Relaxed structures from a DFT study of the aqueous cleavage of the B-O bond of B(OH)2-OB(OH)2 (a cluster model of B2O3) by OH⁻; 3 further explicit waters

They can include metastable forms and fragments. Learned potentials proposed many of the starting structures.

The reactants' complex (2 B, 11 H and 9 O atoms, charge -1, singlet), relaxed in B3LYP-D4 in a continuum of water:
22
pbc="F F F"
O 0.954 -1.488 -0.658
B 1.103 -0.118 -0.549
O 0.535 0.669 0.372
O 1.953 0.417 -1.554
B 2.246 1.76 -1.646
O 1.738 2.67 -0.762
O 3.071 2.222 -2.646
O -2.098 0.998 0.117
O -0.047 -0.329 2.746
O -3.103 -1.533 0.108
O -0.761 -2.541 1.23
H 0.347 -1.868 0.023
H -2.243 1.509 -0.693
H 1.175 2.13 -0.129
H 3.388 1.512 -3.225
H -1.105 0.888 0.183
H 0.781 -0.44 3.236
H 0.219 0.076 1.864
H -3.196 -1.829 -0.811
H -2.779 -0.597 0.045
H -0.553 -1.848 1.899
H -1.626 -2.26 0.849

The products' complex (2 B, 11 H and 9 O atoms, charge -1, singlet), relaxed in B3LYP-D4 in a continuum of water:
22
pbc="F F F"
O -0.186 -0.205 2.143
B -0.233 -0.945 0.944
O -0.273 -2.321 1.108
O -0.241 -0.283 -0.217
B 1.334 2.63 0.744
O 1.973 3.856 0.665
O 0.803 2.326 1.971
O -0.312 -3.785 -1.247
O -2.191 1.607 -0.205
O 1.278 1.829 -0.358
O -0.346 -1.413 -2.559
H -0.137 -0.754 2.94
H -0.304 -2.823 0.26
H 2.316 4.034 -0.222
H 0.42 1.419 2.039
H -0.338 -2.997 -1.849
H -1.478 0.914 -0.199
H -1.84 2.312 0.359
H 0.708 0.999 -0.264
H -1.158 -4.238 -1.384
H -0.282 -0.953 -1.657
H 0.485 -1.209 -3.012

An intermediate (2 B, 11 H and 9 O atoms, charge -1, singlet), relaxed in B3LYP-D4 in a continuum of water:
22
pbc="F F F"
O -1.082 2.178 -1.253
B 0.164 1.661 -0.989
O 1.199 2.166 -1.753
O 0.375 0.72 -0.023
B 1.629 -0.089 0.159
O 2.834 0.649 -0.266
O 1.782 -0.439 1.569
O -1.645 -0.596 1.276
O -0.719 -2.796 -0.177
O -3.308 1.065 -0.063
O 1.46 -1.264 -0.726
H -1.834 1.769 -0.762
H 2.032 1.754 -1.425
H 3.146 1.226 0.446
H 1.001 -0.902 1.9
H -0.926 -0.041 0.884
H -1.482 -1.467 0.848
H 0.103 -2.272 -0.38
H -3.727 1.66 0.576
H -2.836 0.385 0.485
H -0.413 -3.542 0.36
H 2.246 -1.826 -0.686

An intermediate (2 B, 11 H and 9 O atoms, charge -1, singlet), relaxed in B3LYP-D4 in a continuum of water:
22
pbc="F F F"
O -0.835 2.327 0.568
B 0.321 1.835 0.13
O 1.581 2.378 0.456
O 0.445 0.717 -0.706
B -0.685 -0.007 -1.258
O -0.248 -0.811 -2.362
O -1.845 0.796 -1.516
O 0.89 -2.536 0.726
O -1.162 -1.079 -0.109
O 2.654 -0.81 -0.419
O -2.139 0.441 1.819
H 3.247 -0.371 0.21
H 1.476 3.143 1.039
H -0.996 -1.239 -2.8
H -1.838 1.513 -0.846
H 1.634 -2.006 0.338
H 0.93 -3.399 0.284
H -1.547 -0.605 0.692
H -0.405 -1.655 0.216
H 1.902 -0.174 -0.553
H -1.727 0.312 2.687
H -1.654 1.23 1.403
